Relaxed structures from a DFT study of interstitial O near the interface of amorphous HfO2 on amorphous InGaZnO4

They can include metastable forms and reference structures, such as a clean host or a free molecule. Learned potentials proposed many of the starting structures, and made any amorphous part.

A periodic cell (Ga20Hf40In20O161Zn20, charge +1, net moment 1 μB), relaxed in HSE06:
261
Lattice="11 0 0 0 11 0 0 0 26.3517" pbc="T T T"
O 7.885 1.02 0.036
O 6.061 8.374 0.084
In 1.71 9.289 0.267
O 4.365 5.71 0.442
O 5.174 0.065 0.477
Ga 0.844 4.318 0.742
O 3.435 8.264 0.68
In 9.512 2.128 0.91
O 10.355 5.579 0.883
Zn 5.231 2.006 1.028
O 0.185 7.955 1.126
O 7.641 9.761 1.504
Zn 6.976 7.478 1.593
O 7.18 5.399 1.689
In 4.835 9.556 1.829
In 1.878 1.025 1.939
In 9.692 9.552 1.874
O 0.741 10.282 1.857
O 0.786 2.844 2.02
O 1.833 5.375 1.971
Zn 7.268 0.572 2.057
O 3.647 2.131 2.211
Ga 8.987 5.496 2.248
In 3.631 6.591 2.229
O 8.787 7.442 2.29
O 6.639 2.404 2.357
Ga 0.645 6.764 2.472
O 9.265 0.829 2.632
O 9.237 3.646 2.648
O 5.359 7.741 2.767
O 3.201 10.426 2.829
Zn 2.932 3.755 2.907
Zn 6.191 4.194 2.934
O 1.976 7.822 3.121
O 4.486 4.88 3.45
O 5.854 10.838 3.39
O 10.455 5.922 3.632
Ga 1.621 9.608 3.582
Zn 4.232 0.909 3.72
In 0.106 3.852 3.806
Zn 8.144 2.445 3.855
O 10.313 9.295 3.923
O 1.227 0.605 4.095
O 7.676 6.013 4.516
In 9.128 7.61 4.516
In 10.201 0.379 4.59
O 1.993 4.039 4.592
In 5.812 7.222 4.74
Ga 6.854 10.402 4.842
O 3.704 6.867 4.926
O 6.757 3.32 4.997
O 7.307 8.674 4.967
O 8.182 0.708 5.213
O 10.226 2.632 5.198
O 3.742 1.699 5.394
O 2.07 9.441 5.432
In 3.645 4.87 5.528
Ga 7.266 4.843 5.877
In 2.028 0.624 6.092
Zn 5.425 2.188 6.061
Ga 3.029 8.041 6.123
O 5.992 0.124 6.307
O 5.652 5.655 6.288
O 9.944 7.514 6.451
O 10.976 10.748 6.477
O 4.774 8.518 6.693
Zn 0.417 8.797 6.757
Ga 10.654 3.053 6.944
Ga 7.738 1.009 7.081
O 0.084 4.769 7.414
O 8.337 4.927 7.377
O 1.849 7.427 7.368
O 3.319 4.497 7.538
Ga 4.897 10.185 7.459
O 1.018 1.927 7.605
Ga 9.783 6.104 7.567
O 6.482 2.294 7.674
Zn 5.579 7.01 7.702
O 3.153 10.731 7.707
O 9.2 2.193 7.761
O 8.466 10.618 8.04
Zn 1.765 5.605 8.05
In 10.409 0.385 8.397
O 7.184 7.344 8.693
O 0.644 9.555 8.825
In 7.801 3.498 8.896
O 5.773 10.469 9.012
Zn 2.041 2.285 9.176
Ga 4.222 4.572 9.223
O 4.488 6.486 9.196
O 10.25 6.683 9.31
In 7.551 9.256 9.263
Ga 2.413 10.049 9.281
Zn 5.477 1.397 9.489
O 3.944 2.731 9.598
O 6.11 4.551 9.969
Ga 10.916 8.342 10.027
O 2.407 5.415 10.06
O 3.647 8.972 10.104
O 2.176 0.522 10.296
O 10.136 0.921 10.341
O 7.155 2.018 10.257
In 6.301 6.668 10.527
Ga 3.152 7.168 10.488
O 8.993 4.009 10.609
O 9.299 9.041 10.558
Ga 9.611 5.734 10.772
O 1.339 2.803 10.95
O 1.391 7.901 11.046
O 6.503 8.816 11.093
O 5.004 0.674 11.347
In 8.378 0.785 11.308
Ga 4.925 9.836 11.253
Zn 0.658 0.63 11.542
In 3.377 1.905 11.625
Zn 6.824 3.471 11.647
Ga 1.698 4.468 11.571
O 8.158 6.48 11.599
O 4.518 6.775 11.786
O 0.013 5.279 11.888
O 3.42 3.987 12.226
In 9.924 3.323 12.471
In 8.562 8.495 12.472
O 0.347 9.983 12.588
O 7.958 2.274 12.834
Ga 4.432 5.331 12.856
Ga 1.075 8.35 12.936
O 8.059 10.57 12.896
O 4.351 9.461 12.986
O 10.717 1.552 13.105
O 6.178 4.616 13.12
O 10.398 7.538 13.341
O 2.575 1.097 13.358
O 2.053 6.791 13.48
O 1.026 3.935 13.64
Zn 7.746 5.861 13.665
O 7.317 7.698 13.887
Zn 5.663 8.48 13.871
Zn 10.199 10.733 13.889
O 9.328 4.703 13.959
Hf 0.272 5.817 14.124
Zn 3.252 10.438 14.21
Hf 7.321 1.056 14.463
Hf 1.282 2.122 14.502
O 4.317 5.635 14.682
O 5.518 2.248 14.757
O 1.912 8.921 14.817
Hf 5.633 4.198 15.278
Hf 3.089 7.251 15.348
O 8.808 10.87 15.277
O 0.524 0.327 15.521
O 8.168 2.353 15.722
O 10.689 2.718 15.715
O 4.808 8.396 15.655
O 6.04 10.943 15.663
O 7.272 5.145 15.837
O 1.709 5.813 15.819
O 2.622 2.668 15.927
O 10.236 5.993 15.908
Hf 9.265 4.196 16.061
O 3.238 10.94 16.112
Hf 9.774 1.099 16.511
Hf 4.504 1.45 16.468
Hf 1.31 9.806 16.704
O 7.481 7.976 16.945
Hf 6.079 9.403 16.946
O 4.984 3.56 17.006
O 10.826 8.254 17.123
O 4.88 6.351 17.18
O 2.437 7.916 17.231
Hf 0.631 6.406 17.434
O 0.07 4.269 17.54
Hf 1.936 3.411 17.681
O 10.382 10.6 17.781
O 8.59 4.593 17.901
Hf 7.126 5.986 17.901
O 5.764 1.248 18.049
Hf 9.068 8.735 18.112
O 5.065 7.194 18.155
O 9.303 1.932 18.298
O 7.684 10.237 18.31
O 3.412 2.151 18.378
O 2.167 10.291 18.416
O 2.195 5.234 18.632
O 5.053 9.72 18.657
O 0.966 2.129 18.856
Hf 5.263 3.075 19.116
O 6.103 4.895 19.12
Hf 3.36 8.553 19.112
Hf 10.01 3.679 19.245
O 8.269 7.125 19.16
O 10.622 6.029 19.308
Hf 9.758 0.399 19.654
Hf 6.276 0.171 19.807
Hf 2.525 0.835 19.765
O 1.531 7.811 19.755
O 9.957 9.142 19.916
O 6.838 2.327 20.197
O 4.54 1.211 20.442
Hf 1.369 5.807 20.424
O 8.693 4.616 20.467
O 0.547 0.189 20.677
O 4.133 7.474 20.67
O 2.968 9.91 20.675
O 8.124 0.021 20.791
O 9.741 2.148 20.763
O 4.323 3.862 20.789
O 0.444 4.059 20.797
Hf 9.242 6.503 20.915
Hf 0.694 9.133 21.135
O 2.29 2.043 21.438
O 5.98 9.863 21.497
Hf 7.511 3.51 21.692
Hf 4.529 5.703 21.784
O 0.081 7.014 21.767
O 7.965 7.757 21.838
Hf 0.388 2.244 21.91
O 6.478 5.241 22.115
O 2.443 5.872 22.1
Hf 4.136 2.306 22.343
Hf 4.144 9.213 22.317
Hf 7.918 9.701 22.363
O 2.048 8.657 22.632
O 10.095 9.527 22.573
O 8.881 5.519 22.833
O 4.019 0.2 22.872
O 6.148 2.435 22.898
O 5.05 7.361 23.119
O 8.684 2.857 23.227
O 4.103 4.264 23.258
O 0.599 0.797 23.474
Hf 7.224 6.681 23.537
Hf 1.469 6.96 23.529
O 0.377 3.368 23.572
O 8.5 0.072 23.972
O 7.26 8.714 24.075
O 3.257 2.088 24.325
Hf 9.658 4.369 24.357
Hf 10.379 10.404 24.403
O 3.952 9.245 24.52
O 6.107 0.285 24.577
Hf 7.308 1.956 24.563
O 0.027 5.996 24.608
O 2.915 6.342 24.735
Hf 4.11 0.223 24.907
O 5.865 5.795 24.86
O 0.588 8.598 24.916
Hf 1.188 2.029 25.033
Hf 3.974 4.324 25.237
O 8.458 6.313 25.224
Hf 4.565 7.394 25.349
O 8.205 3.566 25.59
O 5.532 3.058 25.766
Hf 7.263 9.99 25.772
O 10.774 0.767 25.927
Hf 10.104 7.245 25.892
O 9.278 9.222 25.881
O 10.71 3.298 25.964
O 2.227 3.668 26.026
O 2.359 0.353 26.131
Zn 6.833 4.797 26.244

A periodic cell (Ga20Hf40In20O161Zn20, charge +1, net moment 1 μB), relaxed in HSE06:
261
Lattice="11 0 0 0 11 0 0 0 26.3517" pbc="T T T"
O 7.827 1.036 0.05
O 6.013 8.39 0.108
In 1.68 9.299 0.261
O 4.326 5.719 0.444
O 5.142 0.072 0.47
Ga 0.824 4.325 0.742
O 3.398 8.27 0.684
In 9.468 2.151 0.895
O 10.338 5.591 0.902
Zn 5.207 2.01 1.019
O 0.164 7.963 1.128
O 7.616 9.77 1.519
Zn 6.953 7.499 1.607
O 7.156 5.418 1.699
In 4.809 9.559 1.823
In 1.855 1.032 1.927
In 9.67 9.557 1.875
O 0.716 10.291 1.859
O 0.768 2.852 2.021
O 1.811 5.377 1.981
Zn 7.241 0.581 2.067
O 3.625 2.137 2.207
In 3.606 6.597 2.234
Ga 8.963 5.509 2.265
O 8.767 7.454 2.3
O 6.605 2.413 2.357
Ga 0.621 6.769 2.471
O 9.236 0.86 2.64
O 9.216 3.66 2.652
O 5.33 7.748 2.781
O 3.182 10.433 2.826
Zn 2.91 3.76 2.908
Zn 6.165 4.201 2.921
O 1.953 7.825 3.128
O 5.834 10.842 3.397
O 4.467 4.88 3.456
O 10.438 5.931 3.644
Ga 1.608 9.613 3.581
Zn 4.213 0.919 3.713
Zn 8.13 2.445 3.84
In 0.09 3.859 3.803
O 10.289 9.307 3.927
O 1.219 0.602 4.099
O 7.665 6.01 4.513
In 9.113 7.617 4.522
In 10.193 0.388 4.592
O 1.977 4.03 4.602
In 5.792 7.21 4.745
Ga 6.842 10.394 4.839
O 3.682 6.85 4.938
O 6.76 3.305 5.005
O 7.287 8.665 4.976
O 8.177 0.69 5.222
O 10.23 2.632 5.202
O 3.741 1.701 5.399
O 2.058 9.432 5.436
In 3.632 4.852 5.537
Ga 7.264 4.836 5.871
In 2.028 0.618 6.091
Zn 5.434 2.17 6.057
Ga 3.014 8.029 6.13
O 5.992 0.107 6.318
O 5.648 5.639 6.291
O 9.938 7.517 6.455
O 10.973 10.751 6.487
O 4.768 8.491 6.7
Zn 0.409 8.801 6.757
Ga 10.669 3.05 6.943
Ga 7.751 0.991 7.082
O 0.091 4.765 7.429
O 8.348 4.918 7.365
O 1.843 7.429 7.392
Ga 4.9 10.158 7.46
O 1.028 1.922 7.617
O 3.317 4.498 7.555
Ga 9.79 6.101 7.566
O 6.492 2.272 7.676
Zn 5.578 6.988 7.711
O 3.159 10.718 7.698
O 9.216 2.181 7.757
Zn 1.769 5.604 8.075
O 8.477 10.62 8.076
In 10.424 0.393 8.412
O 7.202 7.315 8.686
O 0.646 9.558 8.84
In 7.824 3.486 8.882
O 5.78 10.426 9.016
Zn 2.07 2.269 9.178
Ga 4.234 4.545 9.236
O 4.518 6.454 9.225
O 10.271 6.688 9.309
In 7.573 9.222 9.261
Ga 2.423 10.024 9.266
Zn 5.519 1.384 9.45
O 3.971 2.7 9.574
O 6.138 4.521 9.972
Ga 10.937 8.337 10.044
O 2.432 5.39 10.097
O 3.663 8.934 10.058
O 7.196 1.989 10.24
O 2.225 0.497 10.294
O 10.16 0.933 10.368
In 6.345 6.631 10.529
Ga 3.179 7.145 10.503
O 9.028 3.999 10.575
O 9.319 9.046 10.58
Ga 9.648 5.718 10.76
O 1.37 2.761 10.969
O 1.415 7.876 11.058
O 6.522 8.79 11.093
Ga 4.94 9.827 11.188
O 5.08 0.654 11.312
In 8.379 0.72 11.29
Zn 0.7 0.643 11.53
In 3.445 1.847 11.607
Zn 6.874 3.435 11.635
Ga 1.744 4.421 11.617
O 8.204 6.466 11.599
O 4.561 6.76 11.82
O 0.029 5.237 11.889
O 3.516 3.925 12.166
In 9.961 3.281 12.422
In 8.597 8.486 12.502
O 0.442 9.987 12.574
O 8.055 2.254 12.791
Ga 4.492 5.269 12.835
Ga 1.121 8.338 12.945
O 4.309 9.423 12.891
O 8.122 10.556 12.929
O 6.248 4.601 13.098
O 10.831 1.579 13.174
O 10.433 7.534 13.339
O 2.717 1.045 13.385
O 2.056 6.766 13.508
O 1.183 3.96 13.592
Zn 5.607 8.312 13.633
Zn 7.826 5.834 13.672
O 7.309 7.658 13.859
Zn 10.406 10.728 13.935
O 9.41 4.643 13.972
Hf 0.268 5.78 14.116
Zn 3.328 10.358 14.26
Hf 7.543 1.032 14.478
Hf 1.441 2.147 14.452
O 4.3 5.551 14.653
O 5.735 2.261 14.788
O 1.901 8.897 14.859
Hf 5.718 4.22 15.254
O 9.078 10.926 15.292
Hf 3.039 7.141 15.356
O 4.748 8.279 15.453
O 0.757 0.339 15.587
O 8.468 2.379 15.672
O 6.338 10.943 15.665
O 7.333 5.214 15.795
O 2.827 2.608 15.865
O 0.067 2.816 15.892
O 1.671 5.69 15.862
O 10.229 6.029 15.888
Hf 9.302 4.234 16.137
O 3.777 10.756 16.14
Hf 4.641 1.517 16.449
Hf 10.02 1.167 16.563
Hf 5.733 9.433 16.752
Hf 1.177 9.674 16.762
O 5.166 3.618 17.015
O 7.276 8.148 17.024
O 4.739 6.349 17.107
O 2.356 7.872 17.231
O 10.717 8.232 17.166
Hf 1.791 3.375 17.501
Hf 0.575 6.398 17.474
O 10.921 4.345 17.626
O 10.401 10.586 17.796
O 8.46 4.606 17.918
Hf 7.016 6.034 17.913
O 5.76 1.268 18.073
O 4.924 7.184 18.089
Hf 8.934 8.792 18.134
O 9.299 1.967 18.28
O 3.387 2.289 18.342
O 2.186 10.3 18.329
O 2.08 5.18 18.605
O 7.862 10.433 18.576
O 0.945 2.035 18.663
O 5.063 9.707 18.661
Hf 5.212 3.129 19.12
O 8.181 7.142 19.138
Hf 3.321 8.576 19.133
O 6 5.003 19.183
Hf 9.875 3.723 19.299
O 10.55 6.071 19.348
Hf 9.582 0.4 19.648
Hf 2.481 0.881 19.673
O 1.491 7.811 19.748
Hf 6.237 0.182 19.84
O 9.875 9.081 19.953
O 6.794 2.383 20.189
O 4.485 1.246 20.408
Hf 1.308 5.778 20.415
O 8.605 4.682 20.511
O 0.453 0.196 20.626
O 2.907 9.946 20.644
O 4.101 7.515 20.68
O 9.66 2.168 20.758
O 4.271 3.882 20.804
O 0.391 4.021 20.762
Hf 9.186 6.579 20.926
O 8.044 0.129 20.962
Hf 0.624 9.155 21.121
O 2.222 2.039 21.375
O 5.918 9.866 21.507
Hf 7.433 3.525 21.714
Hf 4.487 5.723 21.781
O 0.04 7.013 21.781
Hf 0.325 2.199 21.887
O 7.88 7.786 21.852
O 2.401 5.891 22.079
O 6.424 5.252 22.157
Hf 4.064 2.318 22.321
Hf 4.083 9.226 22.308
Hf 7.851 9.729 22.412
O 1.992 8.677 22.616
O 10.039 9.529 22.59
O 3.965 0.214 22.858
O 6.072 2.439 22.896
O 8.848 5.57 22.859
O 4.997 7.378 23.128
O 8.601 2.882 23.248
O 4.046 4.282 23.257
O 0.559 0.786 23.466
O 0.31 3.35 23.546
Hf 1.423 6.977 23.515
Hf 7.181 6.696 23.551
O 8.459 0.067 24.023
O 7.205 8.715 24.116
O 3.194 2.093 24.299
Hf 9.621 4.376 24.352
Hf 10.34 10.403 24.414
O 3.895 9.262 24.52
O 6.065 0.286 24.566
Hf 7.227 1.983 24.586
O 10.991 6.002 24.611
O 2.874 6.359 24.731
Hf 4.067 0.239 24.893
O 5.82 5.805 24.869
O 0.552 8.603 24.918
Hf 1.144 2.044 25.017
Hf 3.947 4.341 25.234
O 8.411 6.315 25.262
Hf 4.519 7.412 25.349
O 8.181 3.572 25.62
O 5.499 3.043 25.737
Hf 7.225 10.007 25.788
O 10.732 0.788 25.925
Hf 10.074 7.246 25.903
O 9.247 9.223 25.903
O 10.686 3.322 25.959
O 2.2 3.675 26.018
O 2.321 0.367 26.128
Zn 6.846 4.858 26.237

A periodic cell (Ga20Hf40In20O161Zn20), relaxed in HSE06:
261
Lattice="11 0 0 0 11 0 0 0 26.3517" pbc="T T T"
O 7.819 1.051 0.064
O 5.999 8.399 0.12
In 1.678 9.307 0.247
O 4.317 5.724 0.446
O 5.145 0.078 0.474
Ga 0.821 4.327 0.74
O 3.387 8.275 0.689
In 9.476 2.145 0.892
O 10.343 5.599 0.912
Zn 5.207 2.015 1.016
O 0.164 7.969 1.13
O 7.617 9.77 1.527
Zn 6.954 7.506 1.605
O 7.155 5.421 1.707
In 4.809 9.557 1.817
In 1.858 1.034 1.918
In 9.672 9.556 1.875
O 0.72 10.292 1.861
O 0.761 2.849 2.018
O 1.811 5.371 1.986
Zn 7.239 0.583 2.07
O 3.624 2.14 2.208
In 3.605 6.601 2.23
Ga 8.962 5.511 2.27
O 8.765 7.453 2.309
O 6.592 2.41 2.375
Ga 0.619 6.766 2.467
O 9.235 0.866 2.65
O 9.215 3.663 2.656
O 5.33 7.747 2.787
O 3.186 10.436 2.826
Zn 2.912 3.765 2.905
Zn 6.167 4.202 2.92
O 1.951 7.819 3.134
O 5.838 10.837 3.404
O 4.471 4.877 3.461
O 10.443 5.931 3.649
Ga 1.616 9.611 3.578
Zn 4.221 0.923 3.71
Zn 8.133 2.441 3.841
In 0.091 3.856 3.804
O 10.289 9.305 3.929
O 1.224 0.599 4.103
O 7.676 6 4.521
In 9.12 7.611 4.53
In 10.2 0.381 4.599
O 1.979 4.024 4.601
In 5.799 7.198 4.746
Ga 6.846 10.386 4.844
O 3.69 6.842 4.939
O 6.774 3.294 5.021
O 7.292 8.657 4.98
O 8.186 0.676 5.231
O 10.238 2.626 5.206
O 3.755 1.699 5.402
O 2.074 9.429 5.432
In 3.637 4.844 5.538
Ga 7.278 4.827 5.884
In 2.041 0.608 6.09
Zn 5.449 2.157 6.07
Ga 3.024 8.024 6.129
O 6 0.095 6.328
O 5.66 5.633 6.293
O 9.944 7.504 6.464
O 10.986 10.736 6.494
O 4.778 8.478 6.705
Zn 0.416 8.787 6.772
Ga 10.683 3.039 6.948
Ga 7.769 0.972 7.092
O 0.105 4.755 7.432
O 8.366 4.901 7.375
O 1.851 7.418 7.383
Ga 4.911 10.142 7.471
O 1.044 1.908 7.614
O 3.329 4.495 7.553
Ga 9.804 6.091 7.582
O 6.516 2.256 7.688
Zn 5.595 6.979 7.72
O 3.17 10.707 7.695
O 9.236 2.161 7.765
Zn 1.782 5.597 8.089
O 8.496 10.594 8.074
In 10.438 0.374 8.425
O 7.229 7.299 8.682
O 0.653 9.528 8.848
In 7.854 3.467 8.903
O 5.8 10.412 9.021
Zn 2.092 2.244 9.173
Ga 4.254 4.526 9.238
O 4.549 6.427 9.234
O 10.309 6.67 9.322
In 7.605 9.203 9.276
Ga 2.428 9.999 9.257
Zn 5.553 1.385 9.448
O 3.99 2.681 9.548
O 6.169 4.494 9.972
O 3.688 8.906 10
O 2.444 5.385 10.091
Ga 10.971 8.318 10.086
O 2.234 0.464 10.294
O 7.239 1.959 10.255
O 10.178 0.891 10.383
In 6.382 6.608 10.534
Ga 3.203 7.135 10.513
O 9.071 3.97 10.584
O 9.345 9.021 10.603
Ga 9.685 5.69 10.772
O 1.399 2.737 10.955
O 1.458 7.872 11.094
O 6.531 8.777 11.077
Ga 4.956 9.829 11.129
O 5.102 0.657 11.288
In 8.408 0.692 11.335
Zn 0.72 0.599 11.551
In 3.456 1.818 11.606
Ga 1.765 4.394 11.612
O 8.241 6.451 11.592
Zn 6.894 3.39 11.656
O 4.591 6.748 11.821
O 0.064 5.216 11.898
O 3.552 3.903 12.112
In 9.982 3.261 12.457
In 8.672 8.459 12.544
O 0.439 9.947 12.598
O 8.081 2.223 12.822
Ga 4.512 5.239 12.813
O 4.292 9.428 12.81
Ga 1.179 8.322 13.018
O 8.159 10.526 12.977
O 6.267 4.581 13.08
O 10.873 1.557 13.178
O 2.754 1.01 13.387
O 10.481 7.499 13.364
Zn 5.606 8.303 13.53
O 1.233 3.924 13.575
O 2.104 6.729 13.555
Zn 7.837 5.817 13.676
O 7.304 7.64 13.814
O 9.437 4.632 13.978
Zn 10.443 10.726 13.975
Hf 0.326 5.74 14.138
Zn 3.387 10.296 14.281
Hf 7.578 1.003 14.542
Hf 1.498 2.12 14.465
O 4.288 5.475 14.621
O 5.774 2.253 14.799
O 1.929 8.867 14.879
Hf 5.724 4.21 15.257
O 4.727 8.365 15.313
O 9.132 10.938 15.35
Hf 3.144 7.066 15.439
O 0.792 0.328 15.601
O 8.519 2.379 15.699
O 7.337 5.229 15.74
O 6.343 10.959 15.734
O 2.884 2.61 15.864
O 0.131 2.831 15.887
O 1.69 5.617 15.894
O 10.251 6.024 15.886
Hf 9.262 4.267 16.156
O 3.781 10.765 16.163
Hf 4.702 1.492 16.463
Hf 10.091 1.198 16.613
Hf 5.703 9.351 16.766
Hf 1.195 9.645 16.759
O 7.35 8.211 16.924
O 5.238 3.629 17.038
O 4.733 6.38 16.991
O 2.336 7.832 17.241
O 10.723 8.232 17.16
Hf 1.781 3.369 17.474
Hf 0.578 6.388 17.467
O 10.871 4.321 17.648
O 10.395 10.58 17.843
O 8.357 4.646 17.909
Hf 6.833 6.095 17.878
O 4.949 7.499 17.877
O 5.788 1.32 18.116
Hf 8.93 8.797 18.11
O 9.283 1.992 18.297
O 2.209 10.255 18.326
O 3.39 2.329 18.366
O 0.96 1.918 18.525
O 2.04 5.163 18.616
O 7.887 10.438 18.627
O 5.082 9.782 18.702
Hf 5.205 3.177 19.132
O 8.076 7.177 19.095
Hf 3.374 8.539 19.1
O 5.885 5.116 19.248
Hf 9.777 3.789 19.302
O 10.521 6.09 19.323
Hf 9.546 0.44 19.649
Hf 2.484 0.865 19.642
Hf 6.221 0.198 19.846
O 1.525 7.792 19.755
O 9.859 8.903 19.99
O 6.796 2.47 20.209
O 4.488 1.264 20.421
Hf 1.273 5.77 20.41
O 8.561 4.78 20.521
O 0.405 0.182 20.61
O 2.899 9.943 20.639
O 0.363 4.003 20.721
O 4.124 7.541 20.698
O 9.619 2.21 20.761
O 4.218 3.882 20.813
Hf 9.155 6.706 20.848
O 8.034 0.152 20.99
Hf 0.634 9.136 21.093
O 2.197 2.019 21.348
O 5.906 9.886 21.535
Hf 7.449 3.573 21.743
Hf 4.486 5.731 21.734
O 0.026 7.006 21.777
Hf 0.304 2.207 21.869
O 7.835 7.809 21.87
O 2.396 5.898 22.059
O 6.396 5.264 22.182
Hf 4.05 2.331 22.309
Hf 4.068 9.231 22.294
Hf 7.826 9.753 22.432
O 1.973 8.68 22.617
O 10.017 9.535 22.594
O 3.947 0.224 22.859
O 6.064 2.465 22.907
O 8.811 5.564 22.88
O 4.976 7.388 23.14
O 8.608 2.87 23.263
O 4.033 4.296 23.251
O 0.543 0.797 23.461
O 0.307 3.362 23.53
Hf 1.413 6.973 23.496
Hf 7.167 6.703 23.555
O 8.449 0.074 24.047
O 7.195 8.724 24.14
O 3.179 2.105 24.294
Hf 9.61 4.387 24.345
Hf 10.336 10.404 24.402
O 3.875 9.275 24.53
O 6.059 0.293 24.566
Hf 7.217 1.996 24.587
O 10.982 6.01 24.61
O 2.858 6.367 24.733
Hf 4.061 0.25 24.883
O 5.808 5.812 24.877
O 0.543 8.611 24.917
Hf 1.135 2.056 25.004
Hf 3.942 4.348 25.22
O 8.399 6.339 25.287
Hf 4.504 7.42 25.339
O 8.167 3.589 25.617
O 5.487 3.045 25.738
Hf 7.22 10.016 25.794
O 10.733 0.796 25.927
Hf 10.071 7.255 25.902
O 9.247 9.234 25.916
O 10.678 3.33 25.956
O 2.193 3.683 26.014
O 2.32 0.376 26.129
Zn 6.846 4.88 26.238
